Relaxed structures: amorphous SiO2/HfO2 with an oxide layer of 75% Ta and 25% C

Each slab has the added oxide between SiO2 below and HfO2 above. Learned potentials melted, quenched and relaxed it. DFT then relaxed only its middle, for up to 12 steps.

A slab (C2Hf24O115Si24Ta6), relaxed in r2SCAN:
171
Lattice="10.5 0 0 0 10.5 0 0 0 30" pbc="T T F"
O 0.84 8.941 5.243
O 9.098 7.178 5.486
O 3.725 9.862 5.506
O 5.346 7.885 5.562
O 8.989 4.465 5.748
O 6.382 10.398 5.697
O 1.665 0.791 5.81
O 8.192 1.866 5.903
O 4.191 5.452 5.939
Si 2.143 9.735 5.948
O 2.261 3.598 5.975
O 6.791 5.821 5.963
Si 9.937 8.491 6.022
Si 5.168 9.394 6.13
O 8.937 9.77 6.112
Si 8.383 5.905 6.232
Si 7.77 0.373 6.411
Si 5.375 6.476 6.361
Si 1.586 2.216 6.572
Si 9.028 3.075 6.6
O 0.037 2.566 6.778
Si 2.922 4.879 6.766
O 1.899 6.135 7.005
O 2.336 8.826 7.309
O 10.449 7.977 7.477
Si 1.474 7.513 7.785
O 5.347 9.317 7.759
O 8.534 5.994 7.858
O 7.542 0.557 8.007
O 2.355 1.893 7.959
O 5.153 6.781 7.958
O 8.458 3.424 8.098
O 3.437 4.273 8.197
Si 5.214 8.133 8.873
Si 7.797 1.765 9.035
Si 2.932 2.97 9.012
Si 8.52 4.809 8.968
O 1.316 7.444 9.381
O 6.474 2.371 9.57
O 1.571 3.461 9.732
O 7.087 5.087 9.652
O 6.583 7.727 9.732
O 4.042 8.42 9.941
O 9.017 1.424 9.97
O 9.693 4.463 10.005
O 9.797 9.431 9.954
O 4.037 2.649 10.122
Si 0.318 8.239 10.432
Si 6.527 6.317 10.626
Si 9.085 0.036 10.914
Si 5.46 2.433 10.895
Si 0.568 3.971 10.861
O 4.96 6.349 11.12
O 9.897 7.143 11.187
O 7.564 10.164 11.274
O 1.3 8.985 11.442
O 5.328 0.934 11.46
Si 4.372 7.84 11.477
O 1.111 5.274 11.638
O 0.361 2.788 11.912
O 6.143 3.481 11.899
O 7.351 6.064 11.959
O 5.484 8.84 12.084
O 9.851 0.435 12.249
Si 6.205 10.272 12.177
Si 0.015 6.227 12.415
O 3.205 7.767 12.552
Ta 7.691 4.367 12.925
Si 1.786 8.474 12.908
Si 10.036 1.89 12.997
O 8.598 2.643 13.087
O 9.454 5.234 13.074
O 3.306 3.128 13.435
O 0.78 7.274 13.387
O 6.385 0.168 13.716
O 1.811 9.788 13.81
C 3.235 4.188 13.916
O 0.31 1.541 14.369
O 3.165 5.25 14.371
O 7.078 4.7 14.533
Ta 1.06 0.055 15.449
Ta 5.733 0.095 15.532
O 4.453 9.26 15.735
O 9.213 4.257 16.032
O 5.972 6.426 16.047
O 9.007 7.287 15.985
O 1.515 8.588 15.973
O 4.817 1.567 16.09
Hf 7.858 5.718 16.289
O 10.023 10.12 16.365
O 7.251 10.385 16.492
O 1.892 3.281 16.587
O 2.408 0.506 16.656
O 4.37 4.085 17.066
Hf 10.406 7.98 17.132
Hf 0.134 3.948 17.249
Ta 3.177 8.825 17.221
O 3.631 7.054 17.326
Hf 3.405 2.371 17.415
Ta 5.074 5.7 17.507
O 0.178 6.107 17.824
Hf 8.579 0.719 17.935
O 10.232 1.884 17.88
O 6.971 5.143 18.039
O 7.171 2.026 18.118
O 7.261 7.56 18.398
O 8.998 8.996 18.407
O 1.596 8.869 18.472
O 4.331 9.571 18.474
C 7.738 8.677 18.661
O 9.836 4.015 19.072
O 7.064 9.653 19.133
O 2.101 2.331 19.204
O 4.666 2.215 19.276
O 2.169 5.537 19.418
O 5.009 5.908 19.424
O 8.73 1.347 19.976
Hf 0.025 2.247 19.994
Hf 6.81 2.203 20.05
Hf 0.214 5.684 19.993
O 8.916 6.443 20.135
Hf 7.072 5.947 20.16
Hf 5.189 9.34 20.34
Hf 1.919 9.233 20.473
Ta 3.32 2.174 20.639
O 3.581 8.022 20.594
Hf 3.453 5.918 20.721
O 3.53 0.207 20.764
O 6.622 4.046 20.796
O 0.885 0.534 20.853
O 0.912 7.535 20.922
O 6.179 7.619 20.945
O 6.056 0.588 20.952
O 0.683 3.916 21.026
O 3.764 3.925 21.133
O 2.243 2.269 22.57
O 7.491 2.281 22.561
O 2.245 5.775 22.568
O 7.495 5.767 22.561
O 2.241 9.272 22.569
O 7.489 9.268 22.561
O 4.965 2.274 22.756
O 10.217 2.274 22.756
O 4.968 5.772 22.754
O 10.22 5.775 22.761
O 4.964 9.274 22.757
O 10.215 9.274 22.755
Hf 6.081 0.523 23.044
Hf 6.088 4.023 23.047
Hf 6.083 7.523 23.044
Hf 0.834 0.523 23.052
Hf 0.837 4.023 23.052
Hf 0.836 7.524 23.054
Hf 8.749 2.273 24.145
Hf 3.505 5.771 24.15
Hf 8.749 5.771 24.147
Hf 8.748 9.271 24.144
Hf 3.502 2.271 24.152
Hf 3.499 9.271 24.152
O 2.208 0.522 24.523
O 7.458 0.524 24.509
O 2.213 4.024 24.522
O 7.461 4.025 24.522
O 2.211 7.524 24.525
O 7.459 7.52 24.513
O 4.651 0.523 24.576
O 9.898 0.523 24.573
O 4.655 4.022 24.574
O 9.902 4.021 24.576
O 4.653 7.521 24.573
O 9.9 7.524 24.577

A slab (C2Hf24O115Si24Ta6), relaxed in r2SCAN:
171
Lattice="10.5 0 0 0 10.5 0 0 0 30" pbc="T T F"
O 9.739 0.756 5.21
O 1.187 9.284 5.34
O 9.006 8.667 5.538
O 8.738 3.546 5.637
O 8.251 6.157 5.621
Si 10.173 9.781 5.796
O 3.973 8.956 5.939
O 2.245 6.961 5.997
O 6.047 0.08 6.055
Si 9.345 2.083 6.121
O 5.645 2.652 6.146
O 3.972 4.904 6.146
O 6.487 8.022 6.208
Si 2.411 8.58 6.211
Si 8.047 7.609 6.335
Si 8.325 4.835 6.558
Si 5.438 9.182 6.614
O 3.032 2.526 6.664
O 0.265 2.458 6.787
Si 4.377 3.445 6.778
Si 6.451 1.424 6.858
Si 2.793 5.747 6.925
O 8.058 1.578 6.981
Si 1.647 2.975 7.419
O 1.712 4.614 7.397
O 6.914 4.845 7.405
O 10.213 9.863 7.417
O 9.506 5.06 7.671
O 2.159 9.079 7.747
O 8.411 7.379 7.944
O 3.34 6.514 8.237
O 4.755 3.789 8.338
O 0.404 7.352 8.34
O 5.422 9.258 8.257
O 5.941 1.275 8.391
Si 0.667 8.96 8.361
Si 9.608 6.411 8.569
O 1.731 2.239 8.848
Si 6.05 4.673 8.786
Si 5.983 10.47 9.35
O 5.46 6.036 9.499
Si 3.909 6.492 9.731
O 9.041 2.525 9.897
O 7.09 4.138 9.932
O 0.387 9.252 9.856
O 7.556 0.123 9.969
O 9.319 5.605 9.967
Si 1.991 2.191 10.43
Si 8.659 4.105 10.368
O 3.548 7.893 10.502
O 5.005 0.066 10.641
Si 8.63 1.134 10.723
O 3.461 2.779 10.732
O 3.151 5.398 10.664
O 1.949 0.619 10.781
Si 0.794 10.076 11.141
O 9.893 0.333 11.399
O 0.92 2.909 11.43
O 9.153 4.142 11.932
Si 2.983 8.239 12.011
O 8.063 1.75 12.104
O 1.498 8.958 12.098
O 0.976 5.381 12.194
Si 2.595 5.425 12.184
Si 4.66 0.134 12.263
Si 3.937 2.834 12.287
Si 0.187 3.979 12.42
O 5.497 3.004 12.524
O 4.027 9.226 12.705
O 3.605 1.307 12.768
O 2.967 6.851 12.849
O 3.144 4.101 12.967
O 5.976 0.398 13.111
Ta 6.914 2.071 13.491
O 9.082 7.688 13.47
O 0.305 3.704 14.024
O 7.304 3.834 14.139
C 9.724 7.04 14.171
O 0.698 0.469 14.541
O 10.375 6.395 14.889
C 1.09 9.934 14.895
O 7.318 1.262 15.148
O 4.864 5.511 15.09
O 1.473 8.885 15.218
Hf 6.697 4.852 15.681
Ta 0.901 4.273 15.778
O 7.443 6.668 16.042
O 2.181 5.63 16.17
O 1.944 2.856 16.346
O 4.662 1.62 16.514
Ta 4.027 5.988 16.711
O 7.504 3.396 16.825
O 4.938 7.624 16.784
O 9.983 4.352 16.886
Hf 6.763 1.429 17.034
Ta 6.867 8.132 17.115
O 5.303 4.594 17.229
O 8.542 8.983 17.244
O 1.856 0.271 17.524
Ta 3.107 1.715 17.461
O 6.089 9.933 17.551
O 8.455 1.395 18.158
Hf 8.795 3.374 18.458
O 3.854 5.831 18.714
O 6.206 2.387 18.888
O 3.51 2.993 18.858
O 6.91 7.675 18.926
O 3.805 0.498 18.972
O 0.163 2.99 18.963
O 0.238 8.132 19.051
O 3.522 8.49 19.201
Hf 8.956 9.453 19.179
Hf 5.303 4.313 19.28
O 7.306 4.842 19.311
Hf 1.827 9.707 19.288
Hf 5.284 9.651 19.564
O 10.378 0.149 19.664
O 7.299 10.296 19.969
O 1.757 5.947 20.503
Hf 3.619 6.943 20.501
Hf 6.915 1.66 20.626
Hf 3.576 1.845 20.632
Hf 0.306 1.952 20.573
O 9.273 5.813 20.593
Hf 7.316 6.528 20.611
Ta 0.254 6.996 20.629
O 1.982 0.599 20.706
O 5.376 5.779 20.74
O 8.752 2.64 20.795
O 8.836 8.283 20.936
O 5.188 0.547 21.013
O 5.316 8.284 21.049
O 1.92 3.062 21.144
O 5.302 3.125 21.071
O 1.765 8.402 21.101
O 0.073 1.908 22.705
O 3.598 1.909 22.708
O 7.086 1.906 22.711
O 0.088 7.159 22.703
O 3.608 7.16 22.701
O 7.098 7.157 22.706
O 0.09 4.434 22.903
O 3.596 4.435 22.904
O 7.092 4.437 22.909
O 0.089 9.686 22.896
O 3.593 9.688 22.894
O 7.092 9.688 22.903
Hf 1.841 3.328 23.188
Hf 5.343 3.322 23.197
Hf 8.838 3.322 23.194
Hf 1.842 8.577 23.181
Hf 5.344 8.573 23.185
Hf 8.84 8.572 23.187
Hf 0.085 0.66 24.288
Hf 3.59 0.658 24.289
Hf 7.088 0.659 24.296
Hf 0.094 5.911 24.289
Hf 3.599 5.913 24.289
Hf 7.096 5.913 24.296
O 1.832 1.958 24.655
O 5.337 1.956 24.674
O 8.831 1.956 24.672
O 1.845 4.771 24.712
O 5.343 4.768 24.72
O 8.847 4.766 24.718
O 1.849 7.211 24.652
O 5.349 7.21 24.664
O 8.845 7.209 24.666
O 1.839 10.018 24.706
O 5.335 10.013 24.712
O 8.84 10.013 24.714

A slab (C2Hf24O115Si24Ta6), relaxed in r2SCAN:
171
Lattice="10.5 0 0 0 10.5 0 0 0 30" pbc="T T F"
O 8.508 2.124 5.408
O 8 7.351 5.419
O 0.157 7.94 5.375
O 2.84 7.321 5.458
O 0.565 1.267 5.562
O 5.884 2.443 5.647
O 5.411 6.386 5.623
O 2.162 9.77 5.572
O 3.276 1.653 5.779
O 7.429 4.682 5.776
O 9.048 9.944 5.774
Si 9.534 1 6.041
Si 1.643 8.293 5.955
Si 9.2 8.319 6.025
Si 7.337 3.072 6.082
Si 6.974 6.236 6.095
Si 1.981 0.748 6.188
Si 3.934 6.487 6.317
O 3.195 5.057 6.542
Si 4.66 1.943 6.597
O 4.979 0.571 7.413
O 9.583 1.3 7.644
O 9.196 7.953 7.628
O 1.437 8.235 7.552
O 7.467 2.858 7.689
O 4.41 3.12 7.686
O 7.012 6.582 7.696
O 1.915 0.639 7.833
Si 3.121 4.091 7.83
O 4.149 7.168 7.759
O 1.792 3.168 7.962
O 7.395 0.229 8.259
Si 8.22 1.629 8.448
Si 5.835 0.018 8.666
Si 8.152 7.243 8.656
Si 1.863 1.843 8.925
O 5.516 9.008 8.978
O 3.305 4.97 9.126
Si 1.626 8.007 9.13
Si 4.51 7.789 9.179
O 8.997 6.266 9.697
O 3.113 8.42 9.678
O 1.38 6.518 9.793
O 5.519 1.068 9.913
O 3.146 2.034 9.919
O 7.679 8.178 9.933
O 0.612 8.974 9.925
O 0.709 1.473 10.004
O 8.18 2.111 9.955
O 5.105 6.584 10.106
O 5.137 3.811 10.443
Si 4.289 5.194 10.37
Si 4.609 2.236 10.586
Si 8.532 7.219 10.982
Si 1.748 6.178 11.356
Si 8.405 2.231 11.528
Si 0.551 8.767 11.543
Si 0.488 1.151 11.589
O 3.242 5.543 11.569
O 9.204 3.619 11.748
O 9.586 8.123 11.831
O 9.406 1.023 11.897
O 4.905 9.265 11.947
O 0.737 5.14 12.044
O 7.686 6.312 12.008
O 1.609 7.638 12.088
O 1.009 10.209 12.139
O 4.603 2.149 12.224
C 5.964 9.588 12.186
O 1.033 2.456 12.401
O 7.014 9.927 12.406
O 7.133 2.188 12.485
Si 0.069 3.792 12.598
Si 5.789 2.731 13.193
O 5.919 4.352 13.308
Ta 6.964 5.943 13.732
O 6.31 7.683 13.854
O 10.188 3.836 14.136
O 2.87 9.048 14.227
C 2.715 7.942 14.501
O 5.606 2.154 14.693
O 8.52 5.755 14.675
O 2.607 6.796 14.763
O 5.951 5.991 15.587
O 5.817 10.159 15.561
O 3.224 1.196 15.698
Hf 5.915 8.179 15.77
Ta 9.547 4.496 15.856
O 3.719 4.254 15.953
O 0.491 5.633 16.146
O 0.686 10.337 16.1
Ta 5.016 1.121 16.192
Ta 1.427 1.371 16.339
O 0.262 2.893 16.4
O 7.756 3.956 16.433
Hf 2.439 5.616 16.747
O 4.156 8.143 16.682
Ta 5.417 4.599 16.754
O 7.463 8.157 16.815
O 5.713 2.568 17.351
O 4.281 5.714 17.809
O 4.889 10.408 18.022
O 1.841 1.608 18.149
O 2.128 7.16 18.083
O 9.442 4.448 18.253
O 1.895 4.474 18.258
O 9.267 1.939 18.422
O 6.385 4.873 18.442
O 9.406 7.122 18.462
Ta 3.87 8.479 18.521
O 2.241 9.587 18.528
O 9.354 9.65 18.526
Hf 7.659 3.235 18.582
Hf 0.433 3.066 18.797
Hf 7.757 8.278 18.785
O 5.711 7.905 18.913
Hf 0.509 8.35 18.855
O 7.202 1.604 19.757
Hf 9.132 0.545 19.921
Hf 5.442 0.63 19.945
Hf 5.523 6.029 19.931
Hf 2.23 0.568 19.982
Hf 2.29 5.67 19.953
Hf 9.293 5.724 19.967
O 3.709 7.168 19.98
O 3.872 1.721 20.076
O 7.522 6.761 20.164
O 0.481 1.657 20.273
O 7.875 4.157 20.35
O 0.605 6.903 20.261
O 4.011 9.637 20.342
O 7.495 9.665 20.344
O 0.526 4.349 20.404
O 4.017 4.656 20.423
O 0.529 9.63 20.428
O 5.755 0.292 22.048
O 9.252 0.288 22.049
O 5.754 5.543 22.05
O 9.255 5.537 22.047
O 2.257 0.285 22.051
O 2.257 5.536 22.052
O 2.254 3.007 22.244
O 5.754 3.015 22.242
O 9.255 3.01 22.244
O 2.254 8.257 22.245
O 5.754 8.265 22.249
O 9.255 8.26 22.239
Hf 0.506 4.124 22.534
Hf 4.004 4.128 22.533
Hf 7.505 4.129 22.531
Hf 0.505 9.374 22.531
Hf 4.003 9.377 22.535
Hf 7.505 9.379 22.532
Hf 2.254 1.538 23.636
Hf 5.754 1.542 23.632
Hf 9.253 1.539 23.634
Hf 2.254 6.788 23.637
Hf 5.754 6.791 23.637
Hf 9.254 6.79 23.631
O 0.503 0.244 24.002
O 4.006 0.246 24.009
O 7.505 0.247 24.006
O 0.504 5.494 24.005
O 4.005 5.496 24.008
O 7.505 5.496 24.005
O 0.504 2.686 24.063
O 4.004 2.688 24.059
O 7.503 2.689 24.057
O 0.502 7.937 24.06
O 4.002 7.937 24.064
O 7.507 7.939 24.058

A slab (C2Hf24O115Si24Ta6), relaxed in r2SCAN:
171
Lattice="10.5 0 0 0 10.5 0 0 0 30" pbc="T T F"
O 2.934 7.616 5.099
O 2.021 5.082 5.252
O 2.283 10.496 5.467
O 10.009 3.853 5.617
O 4.697 5.555 5.657
Si 3.159 6.142 5.782
O 1.854 2.555 5.872
O 7.084 4.106 5.873
Si 2.674 8.983 5.981
Si 1.091 3.98 6.051
O 6.705 0.15 6.231
O 4.266 1.364 6.438
O 9.384 10.019 6.427
Si 2.622 1.268 6.45
Si 8.585 3.684 6.464
Si 6.032 5.204 6.547
O 4.204 9.258 6.558
Si 5.177 0.056 6.837
O 8.49 2.088 6.808
O 6.965 6.523 6.8
O 1.292 8.655 6.812
Si 8.154 0.487 6.958
O 9.471 7.399 7.03
Si 10.236 8.835 7.223
O 2.877 6.383 7.37
O 1.141 4.42 7.617
O 8.774 4.814 7.644
Si 8.352 6.4 7.663
O 2.164 1.002 8.01
O 5.543 4.683 8.02
Si 2.068 5.465 8.433
O 5.476 10.496 8.4
O 8.065 0.122 8.537
O 10.206 9.215 8.804
O 1.016 6.406 9.178
O 8.208 6.739 9.233
O 3.249 4.69 9.308
Si 4.884 4.496 9.461
Si 2.155 1.327 9.639
Si 9.035 10.014 9.659
Si 4.798 0.172 9.845
O 3.741 1.403 9.871
O 1.343 2.702 9.911
O 5.609 3.134 9.945
O 3.949 9.309 10.148
O 5.373 5.588 10.537
O 9.494 0.715 10.632
O 8.243 8.958 10.588
Si 8.516 7.371 10.688
Si 0.946 6.495 10.784
O 1.682 0.368 10.933
O 5.913 0.685 10.912
O 2.385 7.174 11.122
Si 6.129 2.285 11.225
O 10.058 7.213 11.202
O 0.801 4.984 11.306
Si 1.142 3.419 11.372
Si 3.527 8.308 11.367
O 7.719 2.5 11.494
O 7.454 6.71 11.715
Si 5.868 6.438 11.787
O 4.957 7.751 11.82
Si 9.095 1.707 11.854
O 10.359 2.708 12.081
O 2.554 3.357 12.137
Si 2.231 0.104 12.475
O 5.249 2.841 12.464
O 2.878 9.134 12.57
O 3.449 1.087 12.839
Si 3.732 2.663 13.015
O 8.835 0.893 13.239
O 5.417 5.672 13.203
O 1.212 0.127 13.74
O 6.24 7.445 14.222
O 9.196 5.234 14.293
C 10.339 5.439 14.274
O 0.983 5.634 14.251
C 5.419 6.452 14.28
O 3.593 3.235 14.495
O 8.663 8.657 14.559
Ta 8.838 0.131 14.967
O 4.681 6.202 15.235
O 7.085 10.227 15.608
Ta 1.872 10.433 15.611
O 3.71 10.357 15.579
Ta 7.335 8.137 15.778
O 5.626 2.008 15.851
O 10.402 9.747 15.89
O 9.211 1.506 16.14
O 1.477 1.552 16.261
Ta 4.231 3.158 16.315
O 7.246 6.319 16.394
O 0.232 6.856 16.841
O 5.699 8.478 16.798
Hf 5.32 0.223 16.885
O 2.402 4.139 16.859
O 10.218 4.37 17.22
O 5.073 4.54 17.172
O 1.832 9.212 17.184
O 8.483 8.498 17.42
Hf 10.477 2.432 17.511
Hf 5.16 6.506 17.453
O 3.969 1.816 17.624
O 2.981 6.72 17.559
Ta 0.011 8.59 17.556
Ta 1.488 5.495 17.671
Hf 8.274 5.222 17.793
O 7.552 3.464 17.925
O 6.892 0.488 18.327
O 4.194 9.957 18.463
O 1.482 2.304 18.83
O 6.638 5.989 18.925
O 9.926 10.006 18.888
Hf 2.947 8.44 19.07
O 9.271 6.014 19.244
O 4.602 7.267 19.247
O 0.908 7.823 19.186
O 9.501 2.443 19.273
Hf 7.923 9.568 19.338
Hf 3.346 1.175 19.445
Hf 7.381 2.31 19.505
O 1.409 5.153 19.52
O 2.014 10.157 19.784
O 5.452 2.625 20.04
O 6.559 8.644 20.485
Hf 0.559 2.82 20.641
Hf 10.498 6.403 20.652
Hf 5.86 6.698 20.666
O 7.852 0.475 20.755
O 9.394 8.227 20.76
Hf 0.321 9.788 20.828
O 4.412 0.517 21.027
O 2.423 1.949 21.018
O 2.93 7.91 21.034
O 7.599 3.632 21.151
O 10.324 1.131 21.421
O 10.108 4.559 21.379
O 4.834 5.206 21.82
Hf 5.788 3.172 21.965
Hf 5.795 9.998 21.972
O 7.318 6.394 22.21
O 5.279 7.873 22.529
O 1.751 9.681 22.527
O 6.535 1.485 22.702
O 1.387 3.037 22.653
O 1.605 6.297 22.667
O 9.762 9.656 22.651
Hf 2.963 1.045 22.789
Hf 8.569 0.902 22.942
O 4.011 2.863 22.942
Hf 8.602 4.725 22.907
O 9.648 6.515 22.905
Hf 2.905 4.658 22.967
Hf 3.194 8.082 22.976
O 9.257 2.821 23.146
O 4.19 10.005 23.214
Hf 8.264 8.024 23.312
O 7.261 9.818 23.31
O 6.693 4.237 23.687
Hf 5.819 6.101 23.766
O 3.824 6.248 24.027
Hf 0.57 9.755 24.24
Hf 0.394 2.87 24.347
Hf 0.508 6.408 24.366
O 1.782 1.086 24.452
O 9.778 0.904 24.634
O 1.863 8.133 24.606
O 1.774 4.512 24.675
O 9.798 4.695 24.687
O 7.095 7.228 24.717
O 9.836 8.165 24.791

A slab (C2Hf24O115Si24Ta6), relaxed in r2SCAN:
171
Lattice="10.5 0 0 0 10.5 0 0 0 30" pbc="T T F"
O 0.076 7.246 5.15
O 2.615 6.814 5.326
O 3.907 4.44 5.731
O 7.717 6.801 5.679
O 5.443 2.107 5.817
O 1.752 9.341 5.792
O 6.523 4.466 5.867
Si 1.427 7.761 5.902
O 3.986 0.092 5.976
O 5.176 6.732 5.968
Si 9.23 7.217 6.079
Si 3.738 6.014 6.158
O 6.92 10.473 6.162
Si 5.208 3.607 6.294
O 9.103 8.836 6.265
Si 6.545 5.991 6.435
Si 5.449 0.635 6.496
Si 2.524 10.424 6.724
O 1.488 1.186 6.949
Si 8.323 10.082 6.933
O 9.348 0.839 7.135
O 9.539 5.99 7.123
O 10.342 3.313 7.163
O 1.266 7.563 7.518
Si 0.108 1.765 7.644
O 3.376 6.123 7.743
O 5.057 3.62 7.91
Si 10.142 4.735 7.944
O 5.37 0.556 8.115
O 6.45 5.825 8.086
O 2.964 9.984 8.242
O 7.96 9.428 8.359
Si 2.001 6.512 8.514
O 1.083 5.178 8.554
Si 5.653 4.68 8.973
Si 4.172 0.146 9.121
O 9.074 4.453 9.135
O 0.105 1.78 9.273
O 3.523 1.55 9.669
O 2.335 7.197 9.92
Si 8.179 9.459 9.944
O 6.532 3.744 9.967
O 4.598 5.394 9.975
O 7.821 0.501 10.303
O 9.711 8.983 10.38
O 4.773 9.893 10.422
O 9.81 6.384 10.641
Si 9.413 4.839 10.672
Si 0.16 2.241 10.833
O 7.25 8.548 10.96
Si 3.07 1.997 11.149
O 0.139 3.851 11.057
O 1.523 1.693 11.444
O 3.325 3.563 11.37
Si 10.055 7.76 11.439
Si 4.189 4.921 11.474
Si 2.505 7.411 11.52
Si 6.811 3.79 11.564
O 8.199 4.606 11.714
Si 8.014 1.068 11.803
O 9.52 1.64 11.802
O 3.208 8.765 11.996
Si 4.258 9.98 11.995
O 6.979 2.273 12.128
O 3.301 6.115 12.116
O 1.016 7.628 12.081
O 3.783 1.015 12.205
O 5.567 4.562 12.276
Si 7.665 8.675 12.562
O 9.08 7.912 12.705
O 7.892 10.299 12.808
O 5.146 9.823 13.32
O 6.731 7.965 13.651
O 3.367 3.396 14.116
O 0.157 9.724 14.147
C 0.016 0.344 14.38
O 10.376 1.476 14.64
C 2.411 3.407 14.744
Ta 5.709 8.979 14.968
O 1.406 3.386 15.354
O 3.991 8.067 15.363
O 7.269 9.856 15.606
O 4.875 10.459 16.201
O 3.265 5.31 16.253
O 8.137 5.4 16.281
O 6.233 7.523 16.279
O 1.919 10.473 16.352
O 1.571 7.608 16.835
O 9.483 8.134 16.797
O 7.27 2.169 16.89
Ta 3.31 7.151 16.851
O 3.385 2.299 17.038
Ta 7.886 7.168 17.044
O 9.77 0.432 17.136
Hf 0.724 2.199 17.206
Hf 7.811 0.296 17.267
Ta 3.507 0.357 17.332
O 9.577 3.258 17.329
O 5.705 4.171 17.293
Ta 7.769 3.898 17.477
Hf 0.536 9.274 17.451
Ta 3.929 4.111 17.683
O 3.581 8.894 18.112
O 1.554 3.611 18.317
O 7.511 8.893 18.322
O 3.821 6.044 18.473
O 1.403 0.816 18.555
O 7.59 6.114 18.576
O 4.254 0.629 19.174
O 7.656 0.691 19.322
O 7.759 3.718 19.402
O 0.565 5.932 19.426
O 0.543 9.011 19.426
O 4.141 3.739 19.558
Hf 4.106 9.07 20.143
Hf 0.848 3.991 20.175
O 5.379 7.549 20.175
O 10.035 2.313 20.258
Hf 7.711 9.252 20.281
Hf 0.783 0.677 20.483
Hf 7.832 5.738 20.514
Hf 4.176 5.911 20.486
Hf 0.675 7.347 20.619
O 2.744 7.593 20.615
O 8.861 7.557 20.6
Hf 4.101 1.962 20.687
Hf 7.892 2.076 20.677
O 2.082 2.352 20.763
O 5.999 2.339 21.048
O 5.923 9.897 21.05
O 9.474 4.776 21.106
O 2.398 4.976 21.117
O 5.987 5.128 21.089
O 2.581 10.263 21.08
O 9.359 10.303 21.071
O 0.705 1.015 22.691
O 4.196 1.015 22.69
O 7.702 1.01 22.688
O 0.708 6.262 22.672
O 4.192 6.263 22.673
O 7.702 6.257 22.669
O 0.704 3.733 22.883
O 4.204 3.734 22.884
O 7.703 3.728 22.874
O 0.706 8.987 22.873
O 4.202 8.987 22.873
O 7.704 8.983 22.867
Hf 5.954 4.845 23.157
Hf 9.454 4.844 23.157
Hf 2.453 4.85 23.162
Hf 2.454 10.106 23.171
Hf 5.954 10.101 23.166
Hf 9.455 10.1 23.166
Hf 0.703 2.263 24.278
Hf 4.203 2.264 24.277
Hf 7.703 2.261 24.274
Hf 0.706 7.51 24.258
Hf 4.202 7.512 24.259
Hf 7.704 7.509 24.253
O 5.954 0.965 24.643
O 9.453 0.963 24.646
O 2.452 6.218 24.637
O 5.952 6.216 24.624
O 9.455 6.213 24.625
O 2.453 0.968 24.653
O 2.454 3.413 24.696
O 5.957 3.41 24.696
O 9.45 3.408 24.695
O 2.454 8.66 24.69
O 5.956 8.656 24.685
O 9.452 8.653 24.683
